Relaxed surfaces of Rb3MoN3 (C2/m)

Miller indices refer to the conventional cell with roughly a = 7.4 Å, b = 12.0 Å, c = 7.1 Å, beta = 101.0°. A slab's termination, or an adsorbate's site, needn't be the most stable one. Unless it was free, the lattice is the bulk crystal's, which may come from another functional.

A (110) slab (4 Mo, 12 N and 12 Rb atoms), relaxed in r2SCAN:
28
Lattice="7.0677 0 0 -0.8319 7.0429 0 0 0 27.2316" pbc="T T F"
Rb 5.383 3.12 7.807
N -0.304 5.48 8.167
Rb 2.837 0.096 8.838
Rb 1.564 3.76 9.44
N 4.146 5.222 9.496
Mo 5.73 6.117 9.466
N 6.552 1.049 9.786
N -0.37 5.963 11.163
Mo 0.512 0.853 11.436
N 2.164 1.6 11.37
Rb 4.678 3.216 11.657
Rb 3.58 6.645 12.205
N 6.725 1.406 12.932
Rb 0.902 4.143 12.903
Rb 2.38 1.716 14.329
N 3.625 4.453 14.3
Rb 5.939 6.257 15.027
Rb 5.672 2.644 15.574
Mo 2.77 5.006 15.796
N 1.118 4.259 15.861
N 2.82 6.939 16.069
N 3.799 4.811 17.446
N 6.204 0.638 17.736
Rb 1.718 2.099 17.792
Mo 3.789 6.786 17.765
Rb 0.445 5.764 18.394
N 3.587 0.38 19.065
Rb 4.967 2.74 19.425
